Relaxed structures from a DFT study of interstitial O in amorphous In-Ga-Zn oxide (In:Ga:Zn = 4:2:3)

They can include metastable forms and reference structures, such as a clean host or a free molecule. Learned potentials proposed many of the starting structures, and made any amorphous part.

A periodic cell (Ga16In32O97Zn24, charge -1, net moment 1 μB), relaxed in r2SCAN:
169
Lattice="12.8314 0 0 0 12.8314 0 0 0 12.8314" pbc="T T T"
Zn 0.669 1.583 0.123
O 4.801 2.674 0.176
Zn 7.28 9.412 0.176
O 0.746 12.353 0.235
In 6.721 1.7 0.326
O 10.777 4.638 0.275
O 5.432 10.289 0.324
O 2.157 9.391 0.42
O 9.573 12.584 0.461
Zn 4.028 8.955 0.595
O 8.562 2.688 0.744
O 6.13 5.696 0.867
Zn 8.313 6.124 0.863
O 2.028 2.288 1.123
In 1.9 4.365 1.132
O 2.092 6.507 1.081
In 3.699 1.015 1.236
O 7.813 7.919 1.249
In 10.322 1.662 1.545
Zn 5.243 4.101 1.51
O 11.875 7.156 1.458
O 5.781 0.38 1.558
In 1.604 10.967 1.63
Zn 11.377 9.096 1.665
O 7.685 10.641 1.778
O 3.508 11.717 2.191
O 8.929 5.07 2.316
In 11.249 5.087 2.3
Zn 6.354 7.088 2.342
O 4.638 7.961 2.257
In 5.704 11.209 2.28
Zn 3.554 6.399 2.437
In 9.356 11.662 2.386
O 11.226 12.725 2.411
O 6.458 2.999 2.537
O 3.619 4.479 2.561
O 0.347 9.457 2.616
In 0.831 7.352 2.671
Ga 8.236 3.328 2.796
O 11.127 3.073 2.882
Zn 8.126 8.946 2.933
O 0.537 5.159 2.967
O 10.023 9.657 2.998
O 8.86 1.553 3.301
O 3.878 1.451 3.37
Zn 5.863 1.356 3.531
O 1.115 11.939 3.492
O 6.137 9.625 3.772
Ga 12.294 12.655 3.847
O 7.652 7.166 3.878
O 10.751 6.276 3.964
O 2.596 7.304 3.979
Zn 3.514 3.193 4.092
Ga 8.96 5.888 4.159
O 5.532 12.286 4.205
In 3.327 12.362 4.248
In 4.354 8.577 4.273
O 1.642 2.803 4.437
O 8.616 11.756 4.372
O 8.771 4.029 4.528
Ga 0.709 4.349 4.599
In 0.595 10.065 4.653
O 2.946 10.162 4.805
In 10.542 2.69 4.891
O 0.146 7.882 4.868
Zn 9.965 10.154 4.979
O 11.629 11.289 4.993
Ga 8.261 0.649 5.107
O 12.295 1.158 5.122
O 5.308 7.003 5.238
O 6.885 1.988 5.26
In 6.76 10.891 5.362
O 11.995 4.035 5.549
Ga 1.179 1.599 5.737
In 11.26 7.028 5.836
O 2.126 0.063 5.887
O 4.242 3.488 5.936
Zn 5.029 5.264 5.918
O 9.784 1.104 6.048
In 1.772 7.186 6.004
O 8.232 9.407 6.035
Zn 7.741 3.577 6.119
O 1.621 5.146 6.051
O 9.13 6.595 6.069
In 7.156 7.46 6.157
Zn 11.203 12.652 6.459
O 11.018 9.014 6.569
O 5.138 10.36 6.578
O 7.352 12.556 6.581
Zn 5.581 1.977 6.706
O 6.829 5.167 6.711
Ga 3.283 9.993 6.66
O 1.005 10.237 6.72
O 3.37 8.154 6.868
O 9.509 3.542 7.069
O 4.403 0.657 7.388
O 1.239 2.487 7.379
In 2.821 4.037 7.538
In 12.456 3.981 7.582
Zn 9.452 5.429 7.582
O 11.431 5.869 7.646
Zn 9.417 9.447 7.642
Zn 1.605 12.042 7.599
Ga 12.542 9.317 7.67
O 0.599 7.72 7.783
O 10.049 11.515 7.84
O 4.324 5.509 7.868
O 12.525 12.688 7.951
Ga 8.362 12.219 8.069
O 6.138 7.789 8.2
O 3.131 10.918 8.235
Ga 4.331 7.319 8.286
In 5.223 11.645 8.252
O 6.434 2.705 8.436
In 9.559 2.505 8.791
O 11.686 2.472 8.825
In 6.314 4.806 8.771
O 7.191 11.015 8.771
O 1.227 4.793 8.88
Ga 3.712 1.282 8.979
O 8.378 5.205 9.141
O 8.374 0.845 9.212
Ga 11.469 11.689 9.244
O 2.063 0.472 9.28
Ga 0.278 1.286 9.261
In 0.029 6.496 9.307
O 9.002 8.558 9.277
O 11.81 9.852 9.27
O 3.543 3.049 9.443
O 3.224 7.655 9.705
In 6.904 9.176 9.777
Zn 3.179 9.582 9.82
O 5.144 0.431 9.866
Ga 6.735 1.485 9.93
O 5.026 10.3 10.129
Zn 1.898 3.76 10.442
O 11.572 5.338 10.45
In 8.879 6.669 10.475
O 12.56 12.688 10.501
O 5.46 5.197 10.641
O 1.613 10.297 10.594
O 10.239 11.632 10.702
O 9.802 2.862 10.802
O 0.699 2.339 10.859
In 10.173 9.518 10.938
In 1.778 12.226 11.149
O 6.95 2.791 11.245
O 0.646 7.388 11.23
O 7.071 7.602 11.175
In 11.724 3.398 11.387
Zn 4.542 3.683 11.369
O 8.132 10.118 11.465
O 10.299 7.61 11.65
In 5.224 11.762 11.635
O 6.932 0.174 11.654
In 2.633 6.775 11.679
Zn 8.542 12.015 11.686
Ga 8.537 3.566 11.876
O 2.808 4.671 11.875
Zn 0.653 9.314 11.929
O 8.353 5.331 12.004
Ga 5.889 6.431 11.95
O 3.489 12.768 12.204
In 11.873 6.393 12.312
O 4.427 7.489 12.258
In 11.511 12.228 12.411
O 11.619 1.624 12.743
O 11.696 9.998 12.664
O 0.149 4.519 12.792

A periodic cell (Ga16In32O97Zn24, charge -1, net moment 1 μB), relaxed in HSE06:
169
Lattice="12.8314 0 0 0 12.8314 0 0 0 12.8314" pbc="T T T"
O 0.105 4.503 0.045
Zn 0.657 1.558 0.179
O 4.821 2.68 0.161
Zn 7.271 9.414 0.183
O 0.739 12.339 0.244
In 6.724 1.694 0.298
O 10.77 4.66 0.289
O 5.423 10.302 0.329
O 2.157 9.408 0.435
O 9.592 12.562 0.469
Zn 4.027 8.953 0.597
O 8.557 2.674 0.72
O 6.131 5.701 0.86
Zn 8.286 6.093 0.875
O 2.049 2.296 1.105
In 1.901 4.366 1.12
O 2.067 6.5 1.083
In 3.714 1.026 1.231
O 7.814 7.912 1.249
O 5.783 0.395 1.547
Zn 5.253 4.098 1.507
O 11.872 7.151 1.452
In 10.3 1.647 1.551
In 1.609 10.966 1.642
Zn 11.386 9.093 1.666
O 7.679 10.648 1.78
O 3.503 11.731 2.193
O 8.926 5.057 2.331
In 11.255 5.084 2.311
Zn 6.354 7.094 2.341
O 4.635 7.95 2.264
In 5.709 11.225 2.275
Zn 3.522 6.407 2.436
In 9.354 11.651 2.387
O 11.203 12.731 2.439
O 3.616 4.486 2.537
O 6.462 3.021 2.555
O 0.354 9.44 2.628
In 0.819 7.344 2.677
Ga 8.237 3.326 2.814
O 11.108 3.071 2.869
Zn 8.127 8.941 2.925
O 0.523 5.175 2.988
O 10.02 9.661 2.991
O 8.844 1.552 3.284
O 3.883 1.449 3.361
Zn 5.87 1.364 3.523
O 1.102 11.913 3.493
O 6.123 9.639 3.766
O 7.656 7.156 3.881
Ga 12.289 12.637 3.855
O 10.752 6.258 3.98
O 2.583 7.326 3.98
Zn 3.509 3.196 4.07
Ga 8.962 5.879 4.169
O 5.532 12.285 4.192
In 3.34 12.362 4.237
In 4.355 8.578 4.26
O 1.639 2.816 4.414
O 8.611 11.759 4.358
O 8.793 4.018 4.544
Ga 0.716 4.36 4.609
In 0.594 10.055 4.654
O 2.962 10.159 4.808
In 10.564 2.688 4.87
O 0.136 7.879 4.886
Zn 9.959 10.16 4.973
O 11.63 11.279 5.001
Ga 8.27 0.648 5.104
O 12.318 1.145 5.116
O 6.889 1.978 5.269
O 5.312 7.034 5.253
In 6.756 10.895 5.354
O 12.011 4.006 5.558
Ga 1.197 1.609 5.713
In 11.254 7.017 5.845
O 2.146 0.072 5.865
O 4.238 3.506 5.92
Zn 5.04 5.281 5.926
O 9.805 1.116 6.01
O 1.64 5.169 6.035
In 1.765 7.202 6.006
O 8.221 9.407 6.029
Zn 7.755 3.568 6.132
O 9.129 6.591 6.077
In 7.162 7.461 6.157
Zn 11.216 12.66 6.465
O 11.009 8.995 6.573
O 5.151 10.388 6.588
O 7.38 12.541 6.565
Zn 5.556 1.994 6.697
O 6.832 5.167 6.71
Ga 3.313 9.991 6.651
O 0.99 10.228 6.708
O 3.355 8.157 6.88
O 9.486 3.532 7.122
O 1.278 2.511 7.337
O 4.407 0.658 7.407
In 2.829 4.049 7.519
In 12.478 3.964 7.58
Zn 9.458 5.421 7.599
O 11.445 5.844 7.641
Zn 9.412 9.445 7.637
Zn 1.606 12.04 7.574
Ga 12.535 9.308 7.659
O 0.588 7.714 7.791
O 10.044 11.529 7.846
O 4.33 5.513 7.873
O 12.532 12.669 7.967
Ga 8.355 12.217 8.069
O 6.131 7.816 8.195
O 3.127 10.916 8.219
Ga 4.335 7.323 8.283
In 5.209 11.654 8.263
O 6.398 2.723 8.431
O 11.711 2.429 8.771
In 9.61 2.465 8.802
O 1.237 4.795 8.849
In 6.318 4.812 8.768
O 7.172 11.04 8.784
Ga 3.705 1.286 8.987
O 8.346 5.285 9.139
O 8.364 0.861 9.187
Ga 11.469 11.675 9.245
O 2.059 0.476 9.298
Ga 0.27 1.258 9.293
In 0.04 6.481 9.302
O 8.974 8.587 9.282
O 11.804 9.847 9.257
O 3.528 3.05 9.437
O 3.245 7.659 9.712
In 6.893 9.197 9.771
Zn 3.174 9.586 9.811
O 5.144 0.449 9.874
Ga 6.727 1.502 9.899
O 5.021 10.322 10.134
Zn 1.878 3.751 10.413
O 11.671 5.297 10.476
In 8.822 6.71 10.495
O 12.559 12.67 10.515
O 5.475 5.188 10.644
O 1.627 10.308 10.614
O 10.245 11.623 10.705
O 9.836 2.896 10.791
O 0.675 2.341 10.864
In 10.172 9.517 10.928
O 6.98 2.772 11.227
O 0.657 7.381 11.23
O 7.031 7.627 11.181
In 1.779 12.225 11.164
In 11.737 3.393 11.443
Zn 4.51 3.691 11.353
O 8.145 10.102 11.474
O 10.341 7.596 11.567
In 5.219 11.771 11.64
O 6.927 0.154 11.664
In 2.626 6.766 11.668
Zn 8.539 11.995 11.709
Ga 8.546 3.566 11.859
O 2.776 4.673 11.856
Ga 5.869 6.431 11.949
Zn 0.663 9.311 11.935
O 8.37 5.332 12.001
O 3.487 12.768 12.209
In 11.884 6.391 12.31
O 4.4 7.467 12.277
In 11.511 12.213 12.409
O 11.692 9.995 12.66
O 11.613 1.61 12.769

A periodic cell (Ga16In32O97Zn24, charge -2), relaxed in r2SCAN:
169
Lattice="12.8314 0 0 0 12.8314 0 0 0 12.8314" pbc="T T T"
O 4.773 2.558 0.112
Zn 7.234 9.289 0.14
Zn 0.649 1.508 0.171
O 0.716 12.293 0.246
In 6.739 1.651 0.334
O 12.787 4.421 0.27
O 5.417 10.197 0.311
O 10.324 5.19 0.48
O 9.542 12.572 0.464
Zn 4.033 8.874 0.587
O 2.094 9.162 0.72
O 8.541 2.751 0.806
O 5.657 5.606 0.892
Zn 8.795 6.219 0.853
O 2.221 6.404 0.916
O 5.666 0.108 1.146
O 2.012 2.22 1.15
In 1.877 4.304 1.114
In 3.673 0.945 1.212
O 7.86 7.823 1.225
O 12.126 7.271 1.385
In 10.277 1.636 1.544
Zn 5.17 3.866 1.538
Zn 11.4 9.071 1.736
In 1.575 10.962 1.665
Zn 3.926 6.277 1.836
O 7.665 10.573 1.773
In 11.537 5.087 2.187
O 4.838 7.9 2.215
O 3.484 11.667 2.203
Zn 6.561 6.761 2.323
In 5.676 11.138 2.271
O 8.082 5.16 2.443
In 1.155 7.52 2.401
In 9.338 11.617 2.373
O 11.209 12.711 2.404
O 6.401 2.694 2.45
O 3.587 4.426 2.541
O 0.306 9.532 2.687
O 11.098 3.116 2.789
Ga 8.122 3.299 2.801
Zn 8.075 8.932 2.905
O 0.682 5.247 2.975
O 10.014 9.642 3
O 8.826 1.527 3.262
O 3.865 1.414 3.35
O 1.118 11.979 3.522
Zn 5.805 1.354 3.726
O 10.669 6.22 3.779
O 6.082 9.667 3.83
Ga 12.276 12.648 3.843
O 7.697 7.301 3.96
O 2.571 7.459 3.954
Zn 3.504 3.185 4.07
Ga 8.891 5.861 4.082
In 4.384 8.469 4.18
O 5.549 12.305 4.161
In 3.295 12.34 4.251
O 8.618 11.761 4.356
O 1.644 2.841 4.455
O 8.861 3.977 4.498
Ga 0.804 4.447 4.606
In 0.583 10.067 4.699
In 10.64 2.744 4.817
O 0.094 7.91 4.929
O 2.989 10.207 4.851
Zn 9.961 10.136 4.982
O 11.599 11.316 5.005
Ga 8.312 0.683 5.059
O 12.307 1.196 5.073
O 6.922 2.042 5.286
O 5.341 6.962 5.257
In 6.779 10.936 5.375
O 12.041 4.149 5.521
Ga 1.173 1.624 5.732
In 11.227 6.977 5.715
O 2.147 0.111 5.914
O 4.266 3.453 5.921
Zn 5.077 5.22 5.905
O 9.827 1.182 5.968
O 1.75 5.223 6.011
O 9.148 6.543 6.03
In 1.774 7.271 5.97
Zn 7.877 3.587 6.148
In 7.185 7.496 6.136
O 8.233 9.445 6.056
Zn 11.185 12.697 6.451
O 10.966 8.969 6.565
O 7.416 12.617 6.56
O 6.878 5.13 6.729
Ga 3.429 10.01 6.655
O 0.909 10.29 6.745
O 5.239 10.428 6.682
Zn 5.632 2.002 6.76
O 3.422 8.174 6.834
O 9.607 3.593 7.161
O 4.45 0.657 7.406
O 1.167 2.515 7.368
In 2.81 4.056 7.492
In 12.367 3.977 7.601
Zn 9.46 5.502 7.623
Ga 12.493 9.276 7.643
Zn 1.59 12.02 7.572
O 11.44 5.916 7.657
Zn 9.408 9.482 7.651
O 4.356 5.501 7.841
O 0.66 7.754 7.821
O 10.045 11.55 7.829
O 12.497 12.738 7.951
Ga 8.387 12.32 8.078
Ga 4.376 7.316 8.226
O 6.177 7.816 8.181
O 3.123 10.891 8.242
In 5.228 11.693 8.358
O 6.47 2.706 8.479
O 1.222 4.791 8.83
In 6.3 4.795 8.771
O 7.229 11.135 8.841
O 11.659 2.509 8.945
Ga 3.696 1.284 8.969
In 9.519 2.698 8.97
O 2.045 0.459 9.25
O 8.434 0.94 9.232
O 8.394 5.196 9.194
Ga 11.454 11.695 9.219
Ga 0.256 1.286 9.267
In 0.056 6.499 9.301
O 8.96 8.581 9.27
O 11.8 9.859 9.257
O 3.518 3.056 9.353
O 3.26 7.651 9.639
In 6.896 9.256 9.77
Zn 3.228 9.57 9.828
O 5.11 0.499 9.93
Ga 6.757 1.489 9.99
O 5.043 10.379 10.176
Zn 1.883 3.709 10.352
O 11.728 5.253 10.505
In 8.734 6.726 10.518
O 12.564 12.652 10.5
O 5.387 5.2 10.601
O 10.243 11.625 10.695
O 1.742 10.2 10.814
O 0.722 2.294 10.894
In 10.201 9.5 10.922
O 9.787 3.097 10.972
In 1.745 12.19 11.116
O 0.688 7.341 11.231
O 6.972 7.699 11.179
O 6.966 2.82 11.297
Zn 4.538 3.667 11.377
In 11.787 3.373 11.476
In 2.713 6.676 11.527
O 10.312 7.559 11.545
O 8.175 10.085 11.505
O 6.995 0.198 11.567
Zn 8.546 11.975 11.665
O 2.767 4.58 11.811
In 5.24 11.822 11.777
Ga 8.451 3.743 12.01
Ga 5.953 6.34 11.975
Zn 0.681 9.203 12.049
O 7.883 5.461 12.067
O 4.447 7.465 12.191
O 3.406 12.709 12.195
In 11.873 6.357 12.321
In 11.493 12.176 12.42
O 11.596 1.581 12.746
O 11.695 9.962 12.663

A periodic cell (Ga16In32O97Zn24, charge -2), relaxed in HSE06:
169
Lattice="12.8314 0 0 0 12.8314 0 0 0 12.8314" pbc="T T T"
O 4.781 2.575 0.087
Zn 0.64 1.492 0.216
Zn 7.257 9.289 0.156
O 0.709 12.289 0.246
In 6.732 1.666 0.311
O 12.786 4.423 0.349
O 5.455 10.229 0.298
O 10.341 5.176 0.458
Zn 4.059 8.927 0.54
O 2.165 9.333 0.496
O 9.562 12.543 0.479
O 8.543 2.735 0.778
O 5.739 5.591 0.904
Zn 8.774 6.162 0.857
O 2.137 6.449 0.956
O 2.038 2.232 1.12
In 1.888 4.319 1.117
O 5.677 0.136 1.162
In 3.691 0.957 1.204
O 7.893 7.811 1.226
O 12.097 7.24 1.424
Zn 5.168 3.868 1.535
In 10.25 1.612 1.564
Zn 3.958 6.327 1.591
In 1.615 10.95 1.645
Zn 11.464 9.079 1.724
O 7.683 10.56 1.797
In 11.51 5.064 2.193
O 4.831 7.91 2.202
O 3.501 11.678 2.203
Zn 6.564 6.796 2.33
In 5.698 11.152 2.266
O 6.407 2.709 2.443
In 9.353 11.598 2.384
O 11.194 12.715 2.439
O 3.58 4.461 2.49
O 8.131 5.138 2.458
In 1.083 7.383 2.564
O 0.416 9.46 2.667
O 11.055 3.107 2.795
Ga 8.127 3.288 2.811
Zn 8.139 8.907 2.895
O 0.641 5.242 3.027
O 10.06 9.643 2.995
O 3.871 1.42 3.341
O 8.798 1.513 3.253
O 1.114 11.937 3.495
Zn 5.815 1.353 3.703
O 10.675 6.178 3.817
O 6.055 9.678 3.822
Ga 12.291 12.63 3.852
Zn 3.497 3.208 4.026
O 7.706 7.286 3.961
O 2.558 7.484 4.042
Ga 8.893 5.839 4.106
O 5.558 12.304 4.149
In 4.382 8.454 4.15
In 3.316 12.335 4.233
O 1.645 2.855 4.425
O 8.628 11.75 4.352
O 8.854 3.955 4.519
Ga 0.796 4.44 4.647
In 0.624 10.048 4.677
In 10.639 2.732 4.816
O 0.084 7.879 4.937
O 3.01 10.212 4.851
Zn 9.982 10.138 4.984
O 11.631 11.294 5.008
Ga 8.314 0.67 5.062
O 12.335 1.18 5.073
O 6.91 2.016 5.294
O 5.344 7.013 5.293
In 6.782 10.924 5.356
O 12.04 4.095 5.542
Ga 1.204 1.631 5.706
In 11.214 6.966 5.735
O 2.156 0.104 5.876
O 9.846 1.169 5.939
O 4.25 3.493 5.902
Zn 5.075 5.258 5.925
O 1.721 5.239 6.043
O 9.141 6.535 6.043
In 1.762 7.284 6.028
In 7.192 7.504 6.144
O 8.229 9.437 6.053
Zn 7.853 3.567 6.159
O 7.434 12.588 6.545
Zn 11.21 12.693 6.455
O 10.957 8.952 6.564
Ga 3.474 10.004 6.637
Zn 5.586 2.032 6.748
O 6.866 5.128 6.731
O 0.902 10.259 6.723
O 5.266 10.446 6.686
O 3.394 8.186 6.906
O 9.54 3.563 7.203
O 1.241 2.547 7.318
O 4.431 0.677 7.428
In 2.825 4.072 7.499
Zn 1.587 12.012 7.545
In 12.429 3.965 7.593
Zn 9.455 5.469 7.632
Ga 12.482 9.277 7.636
O 11.442 5.872 7.659
Zn 9.406 9.48 7.653
O 0.621 7.745 7.846
O 10.041 11.562 7.835
O 4.354 5.514 7.866
O 12.514 12.704 7.969
Ga 8.375 12.304 8.076
O 6.172 7.841 8.196
O 3.135 10.919 8.194
Ga 4.385 7.325 8.262
In 5.218 11.713 8.35
O 6.414 2.713 8.481
O 11.691 2.456 8.839
O 1.224 4.806 8.825
In 6.315 4.793 8.773
O 7.203 11.153 8.857
Ga 3.682 1.296 8.991
In 9.594 2.618 8.965
O 8.415 0.941 9.209
O 8.358 5.283 9.192
O 11.755 9.848 9.237
Ga 11.452 11.682 9.226
O 2.031 0.481 9.285
Ga 0.241 1.261 9.317
In 0.021 6.48 9.308
O 8.927 8.611 9.281
O 3.491 3.063 9.393
O 3.312 7.685 9.703
In 6.874 9.272 9.774
Zn 3.19 9.613 9.784
O 5.106 0.508 9.932
Ga 6.749 1.498 9.97
O 5.022 10.398 10.172
Zn 1.832 3.724 10.361
In 8.699 6.772 10.525
O 12.545 12.654 10.519
O 5.403 5.182 10.603
O 11.8 5.231 10.568
O 1.628 10.256 10.63
O 10.244 11.621 10.703
O 0.661 2.322 10.911
O 9.825 3.11 10.942
In 10.19 9.506 10.917
In 1.744 12.188 11.131
O 0.665 7.36 11.217
O 6.929 7.713 11.198
O 7 2.802 11.278
Zn 4.473 3.672 11.341
In 2.662 6.712 11.531
O 10.334 7.557 11.486
O 8.18 10.077 11.508
O 6.989 0.193 11.57
In 11.774 3.398 11.593
Zn 8.541 11.968 11.687
O 2.726 4.624 11.813
In 5.241 11.835 11.759
Ga 8.469 3.729 11.977
O 7.903 5.45 12.042
Ga 5.966 6.307 11.972
Zn 0.686 9.253 11.966
O 3.408 12.696 12.201
In 11.873 6.386 12.345
O 4.404 7.341 12.321
In 11.492 12.171 12.42
O 11.695 9.968 12.654
O 11.586 1.58 12.793
